Relaxed structures from a DFT study of the etch step (*Ge)2(*GeH)GeH + HBr(g) → (*Ge)2GeHBr + *GeH2 (HBr breaking the Ge-Ge dimer bond) on Ge(100)-(2×1), with one H on each dimer atom

They can include metastable forms, forms that only their symmetry keeps from distorting, and reference structures, such as a clean host or a free molecule. Many lattices were held, and may come from another functional. Learned potentials proposed many of the starting structures, and made any amorphous part.

A slab (1 Br, 56 Ge and 25 H atoms), relaxed in r2SCAN+rVV10 with the first 32 atoms held:
82
Lattice="11.3135 0 0 0 11.3135 0 0 0 25" pbc="T T F"
H 3.677 0.849 6.007
H 9.331 0.846 6
H 4.808 1.98 6.007
H 10.467 1.982 6
H 0.846 3.674 6
H 6.505 3.677 6.007
H 1.982 4.811 6
H 7.637 4.808 6.007
H 3.674 6.503 6
H 9.334 6.505 6.007
H 4.811 7.639 6
H 10.465 7.637 6.007
H 0.849 9.334 6.007
H 6.503 9.331 6
H 1.98 10.465 6.007
H 7.639 10.467 6
Ge 2.828 0 6.937
Ge 8.485 0 6.937
Ge 0 2.828 6.937
Ge 5.657 2.828 6.937
Ge 2.828 5.657 6.937
Ge 8.485 5.657 6.937
Ge 0 8.485 6.937
Ge 5.657 8.485 6.937
Ge 1.414 1.414 8.352
Ge 7.071 1.414 8.352
Ge 4.243 4.243 8.352
Ge 9.899 4.243 8.352
Ge 1.414 7.071 8.352
Ge 7.071 7.071 8.352
Ge 4.243 9.899 8.352
Ge 9.899 9.899 8.352
Ge 11.292 0.022 9.762
Ge 8.509 2.805 9.763
Ge 2.801 2.855 9.762
Ge 0.019 5.637 9.763
Ge 5.635 5.68 9.763
Ge 2.854 8.461 9.763
Ge 8.458 8.511 9.763
Ge 5.674 11.295 9.763
Ge 4.236 1.418 11.092
Ge 7.071 4.242 11.093
Ge 9.896 7.073 11.093
Ge 1.416 9.899 11.091
Ge 9.9 1.413 11.265
Ge 1.409 4.245 11.264
Ge 4.244 7.069 11.265
Ge 7.064 9.9 11.263
Ge 2.824 0.003 12.461
Ge 5.652 2.831 12.458
Ge 8.485 5.656 12.464
Ge -0.001 8.486 12.457
Ge 11.31 2.831 12.733
Ge 2.823 5.661 12.726
Ge 5.653 8.485 12.733
Ge 8.481 11.312 12.723
Ge 1.493 1.335 14.025
Ge 6.984 1.495 14.015
Ge 4.312 4.159 14.02
Ge 9.816 4.328 14.031
Ge 7.157 6.993 14.028
Ge 1.325 7.152 14.021
Ge 9.975 9.815 14.017
Ge 4.153 9.979 14.023
Ge 5.125 0.527 15.282
Ge 3.357 2.297 15.29
Ge 7.954 3.348 15.284
Ge 6.188 5.118 15.269
Ge 10.783 6.188 15.299
Ge 9.017 7.96 15.297
Ge 2.287 9.017 15.283
Ge 0.52 10.787 15.283
H 5.51 0.15 16.732
H 2.98 2.68 16.74
H 8.324 2.951 16.723
H 5.792 5.509 16.718
H 11.187 5.81 16.741
H 8.631 8.362 16.737
H 2.666 8.638 16.734
H 0.14 11.165 16.733
H 7.221 5.573 18.01
Br 8.389 5.616 18.833

A slab (1 Br, 56 Ge and 25 H atoms), relaxed in r2SCAN+rVV10 with the first 32 atoms held:
82
Lattice="11.3135 0 0 0 11.3135 0 0 0 25" pbc="T T F"
H 3.677 0.849 6.007
H 9.331 0.846 6
H 4.808 1.98 6.007
H 10.467 1.982 6
H 0.846 3.674 6
H 6.505 3.677 6.007
H 1.982 4.811 6
H 7.637 4.808 6.007
H 3.674 6.503 6
H 9.334 6.505 6.007
H 4.811 7.639 6
H 10.465 7.637 6.007
H 0.849 9.334 6.007
H 6.503 9.331 6
H 1.98 10.465 6.007
H 7.639 10.467 6
Ge 2.828 0 6.937
Ge 8.485 0 6.937
Ge 0 2.828 6.937
Ge 5.657 2.828 6.937
Ge 2.828 5.657 6.937
Ge 8.485 5.657 6.937
Ge 0 8.485 6.937
Ge 5.657 8.485 6.937
Ge 1.414 1.414 8.352
Ge 7.071 1.414 8.352
Ge 4.243 4.243 8.352
Ge 9.899 4.243 8.352
Ge 1.414 7.071 8.352
Ge 7.071 7.071 8.352
Ge 4.243 9.899 8.352
Ge 9.899 9.899 8.352
Ge 11.294 0.021 9.762
Ge 8.51 2.805 9.764
Ge 2.802 2.855 9.762
Ge 0.019 5.637 9.762
Ge 5.636 5.679 9.763
Ge 2.854 8.461 9.762
Ge 8.459 8.511 9.762
Ge 5.677 11.294 9.763
Ge 4.239 1.418 11.092
Ge 7.074 4.245 11.094
Ge 9.897 7.074 11.092
Ge 1.418 9.899 11.092
Ge 9.902 1.413 11.264
Ge 1.412 4.247 11.263
Ge 4.246 7.071 11.264
Ge 7.068 9.902 11.265
Ge 2.83 0.001 12.461
Ge 5.654 2.833 12.458
Ge 8.486 5.661 12.465
Ge 0.001 8.487 12.457
Ge 0.002 2.829 12.728
Ge 2.83 5.659 12.726
Ge 5.659 8.485 12.733
Ge 8.489 11.311 12.726
Ge 1.499 1.336 14.023
Ge 6.983 1.49 14.012
Ge 4.326 4.166 14.023
Ge 9.825 4.331 14.025
Ge 7.162 6.998 14.033
Ge 1.332 7.153 14.017
Ge 9.982 9.816 14.022
Ge 4.16 9.978 14.024
Ge 5.126 0.529 15.287
Ge 3.363 2.302 15.286
Ge 7.945 3.363 15.258
Ge 6.184 5.137 15.287
Ge 10.792 6.19 15.294
Ge 9.025 7.959 15.301
Ge 2.296 9.013 15.285
Ge 0.532 10.786 15.283
H 5.515 0.152 16.735
H 2.982 2.681 16.737
H 8.323 2.963 16.71
H 5.805 5.492 16.735
H 11.197 5.803 16.733
H 8.645 8.358 16.744
H 2.676 8.631 16.734
H 0.149 11.164 16.734
H 8.437 4.376 17.938
Br 8.546 5.506 18.809

A slab (1 Br, 56 Ge and 25 H atoms), relaxed in r2SCAN+rVV10 with the first 32 atoms held:
82
Lattice="11.3135 0 0 0 11.3135 0 0 0 25" pbc="T T F"
H 3.677 0.849 6.007
H 9.331 0.846 6
H 4.808 1.98 6.007
H 10.467 1.982 6
H 0.846 3.674 6
H 6.505 3.677 6.007
H 1.982 4.811 6
H 7.637 4.808 6.007
H 3.674 6.503 6
H 9.334 6.505 6.007
H 4.811 7.639 6
H 10.465 7.637 6.007
H 0.849 9.334 6.007
H 6.503 9.331 6
H 1.98 10.465 6.007
H 7.639 10.467 6
Ge 2.828 0 6.937
Ge 8.485 0 6.937
Ge 0 2.828 6.937
Ge 5.657 2.828 6.937
Ge 2.828 5.657 6.937
Ge 8.485 5.657 6.937
Ge 0 8.485 6.937
Ge 5.657 8.485 6.937
Ge 1.414 1.414 8.352
Ge 7.071 1.414 8.352
Ge 4.243 4.243 8.352
Ge 9.899 4.243 8.352
Ge 1.414 7.071 8.352
Ge 7.071 7.071 8.352
Ge 4.243 9.899 8.352
Ge 9.899 9.899 8.352
Ge 11.294 0.02 9.763
Ge 8.51 2.803 9.764
Ge 2.802 2.854 9.761
Ge 0.021 5.634 9.763
Ge 5.637 5.678 9.763
Ge 2.854 8.46 9.762
Ge 8.46 8.51 9.762
Ge 5.677 11.292 9.761
Ge 4.239 1.415 11.088
Ge 7.075 4.243 11.094
Ge 9.898 7.072 11.092
Ge 1.418 9.897 11.093
Ge 9.902 1.412 11.264
Ge 1.413 4.244 11.265
Ge 4.245 7.069 11.264
Ge 7.067 9.899 11.263
Ge 2.83 -0.001 12.46
Ge 5.655 2.828 12.453
Ge 8.486 5.659 12.465
Ge 0.002 8.484 12.458
Ge 0.002 2.828 12.73
Ge 2.828 5.658 12.727
Ge 5.658 8.483 12.732
Ge 8.489 11.308 12.723
Ge 1.496 1.331 14.023
Ge 6.983 1.486 14.01
Ge 4.322 4.156 14.016
Ge 9.823 4.329 14.027
Ge 7.154 6.989 14.032
Ge 1.33 7.151 14.022
Ge 9.979 9.811 14.021
Ge 4.158 9.977 14.024
Ge 5.126 0.527 15.285
Ge 3.359 2.296 15.284
Ge 7.944 3.357 15.26
Ge 6.177 5.126 15.284
Ge 10.786 6.19 15.297
Ge 9.015 7.956 15.298
Ge 2.295 9.013 15.287
Ge 0.526 10.782 15.284
H 5.515 0.152 16.734
H 2.982 2.681 16.734
H 8.325 2.959 16.71
H 5.793 5.484 16.73
H 11.187 5.802 16.737
H 8.637 8.361 16.74
H 2.676 8.633 16.737
H 0.144 11.165 16.733
H 8.412 4.443 17.94
Br 8.503 5.579 18.803

A slab (1 Br, 56 Ge and 25 H atoms), relaxed in r2SCAN+rVV10 with the first 32 atoms held:
82
Lattice="11.3135 0 0 0 11.3135 0 0 0 25" pbc="T T F"
H 3.677 0.849 6.007
H 9.331 0.846 6
H 4.808 1.98 6.007
H 10.467 1.982 6
H 0.846 3.674 6
H 6.505 3.677 6.007
H 1.982 4.811 6
H 7.637 4.808 6.007
H 3.674 6.503 6
H 9.334 6.505 6.007
H 4.811 7.639 6
H 10.465 7.637 6.007
H 0.849 9.334 6.007
H 6.503 9.331 6
H 1.98 10.465 6.007
H 7.639 10.467 6
Ge 2.828 0 6.937
Ge 8.485 0 6.937
Ge 0 2.828 6.937
Ge 5.657 2.828 6.937
Ge 2.828 5.657 6.937
Ge 8.485 5.657 6.937
Ge 0 8.485 6.937
Ge 5.657 8.485 6.937
Ge 1.414 1.414 8.352
Ge 7.071 1.414 8.352
Ge 4.243 4.243 8.352
Ge 9.899 4.243 8.352
Ge 1.414 7.071 8.352
Ge 7.071 7.071 8.352
Ge 4.243 9.899 8.352
Ge 9.899 9.899 8.352
Ge 5.669 0.001 9.761
Ge 11.292 0.021 9.762
Ge 2.828 2.844 9.762
Ge 8.516 2.798 9.766
Ge 0 5.644 9.761
Ge 5.63 5.684 9.763
Ge 2.852 8.461 9.764
Ge 8.47 8.486 9.762
Ge 4.27 1.444 11.143
Ge 7.072 4.243 11.084
Ge 9.869 7.044 11.141
Ge 1.414 9.898 11.091
Ge 1.41 4.241 11.206
Ge 7.073 9.902 11.206
Ge 9.906 1.407 11.271
Ge 4.241 7.072 11.269
Ge 2.832 0.005 12.46
Ge 5.709 2.872 12.529
Ge 8.445 5.604 12.529
Ge 11.308 8.481 12.46
Ge 0.038 2.842 12.69
Ge 2.788 5.641 12.686
Ge 5.673 8.524 12.686
Ge 8.471 11.275 12.692
Ge 1.499 1.338 14.015
Ge 7.026 1.45 14.023
Ge 4.259 4.163 14.023
Ge 9.865 4.287 14.024
Ge 1.329 7.149 14.013
Ge 7.149 7.052 14.022
Ge 9.972 9.809 14.016
Ge 4.167 9.985 14.011
Ge 5.137 0.524 15.289
Ge 3.357 2.283 15.308
Ge 5.41 5.901 15.296
Ge 10.79 6.176 15.291
Ge 9.026 7.953 15.311
Ge 2.296 9.021 15.267
Ge 0.524 10.786 15.267
Ge 8.582 2.733 15.386
H 4.333 6.977 15.564
H 9.589 1.724 15.969
H 7.882 3.433 16.549
H 5.509 0.139 16.739
H 11.175 5.803 16.741
H 2.667 8.649 16.721
H 0.149 11.164 16.719
H 2.976 2.671 16.753
H 8.637 8.337 16.756
Br 6.005 5.312 17.482

A slab (1 Br, 56 Ge and 25 H atoms), relaxed in r2SCAN+rVV10 with the first 32 atoms held:
82
Lattice="11.3135 0 0 0 11.3135 0 0 0 25" pbc="T T F"
H 3.677 0.848 6.007
H 9.331 0.846 6
H 4.808 1.98 6.007
H 10.467 1.982 6
H 0.846 3.674 6
H 6.505 3.677 6.007
H 1.982 4.811 6
H 7.637 4.808 6.007
H 3.674 6.503 6
H 9.334 6.505 6.007
H 4.811 7.639 6
H 10.465 7.637 6.007
H 0.848 9.334 6.007
H 6.503 9.331 6
H 1.98 10.465 6.007
H 7.639 10.467 6
Ge 2.828 0 6.937
Ge 8.485 0 6.937
Ge 0 2.828 6.937
Ge 5.657 2.828 6.937
Ge 2.828 5.657 6.937
Ge 8.485 5.657 6.937
Ge 0 8.485 6.937
Ge 5.657 8.485 6.937
Ge 1.414 1.414 8.352
Ge 7.071 1.414 8.352
Ge 4.243 4.243 8.352
Ge 9.899 4.243 8.352
Ge 1.414 7.071 8.352
Ge 7.071 7.071 8.352
Ge 4.243 9.899 8.352
Ge 9.899 9.899 8.352
Ge 5.67 0 9.762
Ge 11.292 0.021 9.764
Ge 2.83 2.842 9.765
Ge 8.516 2.797 9.766
Ge 0.001 5.642 9.763
Ge 5.631 5.682 9.765
Ge 2.853 8.461 9.764
Ge 8.47 8.485 9.765
Ge 4.272 1.442 11.147
Ge 7.071 4.239 11.087
Ge 9.87 7.04 11.145
Ge 1.416 9.898 11.095
Ge 1.412 4.239 11.209
Ge 7.071 9.901 11.209
Ge 9.906 1.407 11.273
Ge 4.241 7.071 11.27
Ge 2.833 0.004 12.466
Ge 5.711 2.87 12.536
Ge 8.444 5.599 12.533
Ge 11.309 8.479 12.463
Ge 0.037 2.844 12.695
Ge 2.788 5.64 12.691
Ge 5.67 8.524 12.688
Ge 8.469 11.275 12.694
Ge 1.5 1.339 14.021
Ge 7.028 1.448 14.034
Ge 4.26 4.163 14.028
Ge 9.863 4.284 14.035
Ge 1.328 7.147 14.019
Ge 7.149 7.052 14.02
Ge 9.975 9.813 14.016
Ge 4.166 9.983 14.02
Ge 5.138 0.523 15.298
Ge 3.357 2.285 15.317
Ge 5.426 5.889 15.302
Ge 10.787 6.177 15.296
Ge 9.026 7.956 15.309
Ge 2.296 9.016 15.276
Ge 0.527 10.785 15.274
Ge 8.622 2.69 15.393
H 4.355 6.959 15.616
H 9.657 1.654 15.87
H 7.984 3.326 16.626
H 5.51 0.135 16.748
H 11.172 5.807 16.747
H 2.668 8.642 16.729
H 0.148 11.16 16.726
H 2.974 2.673 16.762
H 8.635 8.341 16.752
Br 6.079 5.247 17.456
